Relaxed structures: P63/mmc WS2(0001) on Pna21 BeSiN2(100)

6 cells of WS2(0001) on 2 of BeSiN2(100), with [1-100] along [010]; the film is strained by +4.6% and −1.7% in the plane and −0.1% along its normal. The learned potential PET-MAD placed the film on the substrate, for up to three pairs of terminations. DFT then relaxed up to 6 Å on each side of the interface, with the rest of the substrate held and the rest of the film rigid, and the same atoms of each slab alone.

The interface (28 Be, 56 N, 48 S, 28 Si and 24 W atoms), relaxed in r2SCAN+rVV10:
184
Lattice="0 5.7387 0 -9.3444 0 0 0 0 53.76" pbc="T T F"
N -8.716 5.062 6.94
N -4.043 5.062 6.94
N -8.743 2.176 6.965
N -4.071 2.176 6.965
Si -7.122 2.17 7.173
Si -2.449 2.17 7.173
Be -7.171 5.041 7.162
Be -2.498 5.041 7.162
Be -9.326 0.682 7.583
Be -4.654 0.682 7.583
N -6.382 3.613 7.602
N -1.71 3.613 7.602
Si -9.295 3.678 7.64
Si -4.623 3.678 7.64
N -6.419 0.734 7.733
N -1.747 0.734 7.733
Si -7.014 0.709 9.419
Si -2.342 0.709 9.419
N -8.786 3.598 9.369
N -4.114 3.598 9.369
N -8.738 0.715 9.45
N -4.066 0.715 9.45
Be -7.041 3.599 9.48
Be -2.369 3.599 9.48
N -6.438 2.142 10.212
N -1.766 2.142 10.212
Be -9.33 2.16 10.196
Be -4.658 2.16 10.196
Si -9.322 5.018 10.214
N -6.407 5.03 10.189
Si -4.65 5.018 10.214
N -1.735 5.03 10.189
N -8.754 2.169 11.888
Si -7.006 2.152 11.86
N -4.082 2.169 11.888
Si -2.333 2.152 11.86
N -8.78 5.003 11.86
Be -7.007 5.02 11.872
N -4.108 5.003 11.86
Be -2.335 5.02 11.872
Be -9.343 0.719 12.692
N -6.444 0.735 12.704
Be -4.671 0.719 12.692
N -1.772 0.735 12.704
Si -9.342 3.587 12.704
N -6.418 3.57 12.676
Si -4.669 3.587 12.704
N -1.746 3.57 12.676
Si -7.006 0.718 14.345
Si -2.333 0.718 14.345
N -8.78 3.605 14.345
N -4.108 3.605 14.345
N -8.754 0.701 14.373
N -4.082 0.701 14.373
Be -7.007 3.588 14.357
Be -2.335 3.588 14.357
N -6.444 2.134 15.189
N -1.772 2.134 15.189
Be -9.343 2.151 15.177
Be -4.671 2.151 15.177
Si -9.342 5.021 15.189
N -6.418 5.038 15.161
Si -4.669 5.021 15.189
N -1.746 5.038 15.161
Si -7.006 2.152 16.83
Si -2.333 2.152 16.83
N -8.78 5.003 16.829
Be -7.007 5.02 16.841
N -4.108 5.003 16.829
Be -2.335 5.02 16.841
N -8.754 2.169 16.858
N -4.082 2.169 16.858
N -6.418 3.57 17.645
N -1.746 3.57 17.645
Be -9.343 0.719 17.662
N -6.444 0.735 17.674
Be -4.671 0.719 17.662
N -1.772 0.735 17.674
Si -9.342 3.587 17.674
Si -4.669 3.587 17.674
Si -6.988 0.717 19.327
Si -2.317 0.715 19.323
N -8.774 3.591 19.321
Be -6.994 3.573 19.34
N -4.103 3.589 19.321
Be -2.323 3.573 19.338
N -8.746 0.704 19.357
N -4.076 0.702 19.353
Be -4.703 2.141 20.094
Be -0.029 2.143 20.093
N -6.406 5.018 20.094
Si -4.675 5.014 20.13
N -1.733 5.017 20.09
Si -0.002 5.016 20.131
N -6.449 2.136 20.165
N -1.778 2.134 20.157
N -8.739 4.998 21.817
N -4.066 5.008 21.806
N -8.71 2.145 21.925
Si -6.946 2.068 21.894
N -4.036 2.128 21.931
Si -2.277 2.056 21.881
Be -6.968 5.039 21.914
Be -2.3 5.041 21.905
Be -4.815 0.694 22.383
Be -0.121 0.697 22.387
Si -4.732 3.58 22.441
Si -0.102 3.579 22.422
N -6.368 3.558 22.545
N -1.736 3.552 22.541
N -6.373 0.668 22.58
N -1.676 0.665 22.563
S -8.433 1.397 25.397
S -5.314 1.411 25.407
S -2.216 1.414 25.399
S -3.788 4.245 25.356
S -6.898 4.282 25.418
S -0.604 4.27 25.394
W -6.877 2.383 26.948
W -0.653 2.371 26.942
W -5.327 5.242 26.935
W -2.206 5.245 26.904
W -3.761 2.371 26.957
W -8.429 5.247 26.967
S -8.438 1.413 28.497
S -5.322 1.396 28.495
S -2.204 1.381 28.488
S -6.87 4.272 28.506
S -3.755 4.28 28.468
S -0.665 4.272 28.481
S -6.879 2.4 31.6
S -3.764 2.4 31.6
S -0.649 2.4 31.6
S -8.436 5.27 31.6
S -5.322 5.27 31.6
S -2.207 5.27 31.6
W -8.436 1.43 33.149
W -5.321 1.43 33.149
W -2.207 1.43 33.149
W -6.879 4.3 33.149
W -3.764 4.3 33.149
W -0.649 4.3 33.149
S -6.879 2.4 34.698
S -3.764 2.4 34.698
S -0.649 2.4 34.698
S -8.436 5.269 34.698
S -5.322 5.269 34.698
S -2.207 5.269 34.698
S -8.436 1.427 37.804
S -5.322 1.427 37.804
S -2.207 1.427 37.804
S -6.879 4.296 37.804
S -3.764 4.296 37.804
S -0.649 4.296 37.804
W -6.879 2.397 39.353
W -3.764 2.397 39.353
W -0.65 2.397 39.353
W -8.437 5.267 39.353
W -5.322 5.267 39.353
W -2.207 5.267 39.353
S -8.436 1.429 40.902
S -5.321 1.429 40.902
S -2.207 1.429 40.902
S -6.879 4.298 40.902
S -3.764 4.298 40.902
S -0.649 4.298 40.902
S -6.881 2.42 43.973
S -3.766 2.42 43.973
S -0.651 2.42 43.973
S -8.438 5.289 43.973
S -5.323 5.289 43.973
S -2.208 5.289 43.973
W -8.439 1.45 45.522
W -5.324 1.45 45.522
W -2.209 1.45 45.522
W -6.881 4.32 45.522
W -3.766 4.32 45.522
W -0.652 4.32 45.522
S -6.88 2.419 47.071
S -3.765 2.419 47.071
S -0.65 2.419 47.071
S -8.437 5.288 47.071
S -5.322 5.288 47.071
S -2.208 5.288 47.071

The strained slab of P63/mmc WS2(0001) alone (48 S and 24 W atoms), relaxed in r2SCAN+rVV10:
72
Lattice="0 5.7387 0 -9.3444 0 0 0 0 35.84" pbc="T T F"
S -8.428 1.246 7.103
S -5.314 1.247 7.102
S -2.199 1.246 7.102
S -6.872 4.116 7.102
S -3.757 4.116 7.102
S -0.642 4.116 7.102
W -6.873 2.215 8.651
W -3.758 2.215 8.651
W -0.643 2.216 8.651
W -8.431 5.085 8.651
W -5.316 5.085 8.65
W -2.201 5.084 8.651
S -8.431 1.245 10.199
S -5.316 1.244 10.198
S -2.201 1.245 10.198
S -6.873 4.114 10.199
S -3.759 4.114 10.198
S -0.644 4.114 10.199
S -6.871 2.233 13.267
S -3.756 2.233 13.267
S -0.641 2.233 13.267
S -8.428 5.103 13.267
S -5.313 5.103 13.267
S -2.199 5.103 13.267
W -8.428 1.263 14.816
W -5.313 1.263 14.816
W -2.198 1.263 14.816
W -6.871 4.132 14.816
W -3.756 4.132 14.816
W -0.641 4.132 14.816
S -6.871 2.232 16.365
S -3.756 2.232 16.365
S -0.641 2.232 16.365
S -8.428 5.102 16.365
S -5.313 5.102 16.365
S -2.199 5.102 16.365
S -8.428 1.26 19.471
S -5.313 1.26 19.471
S -2.199 1.26 19.471
S -6.871 4.129 19.471
S -3.756 4.129 19.471
S -0.641 4.129 19.471
W -6.871 2.23 21.02
W -3.756 2.23 21.02
W -0.641 2.23 21.02
W -8.428 5.1 21.02
W -5.314 5.1 21.02
W -2.199 5.1 21.02
S -8.428 1.262 22.569
S -5.313 1.262 22.569
S -2.198 1.262 22.569
S -6.871 4.131 22.569
S -3.756 4.131 22.569
S -0.641 4.131 22.569
S -6.872 2.252 25.64
S -3.758 2.252 25.64
S -0.643 2.252 25.64
S -8.43 5.122 25.64
S -5.315 5.122 25.64
S -2.2 5.122 25.64
W -8.43 1.283 27.189
W -5.316 1.283 27.189
W -2.201 1.283 27.189
W -6.873 4.152 27.189
W -3.758 4.152 27.189
W -0.643 4.152 27.189
S -6.872 2.252 28.738
S -3.757 2.252 28.738
S -0.642 2.252 28.738
S -8.429 5.121 28.738
S -5.314 5.121 28.738
S -2.199 5.121 28.738
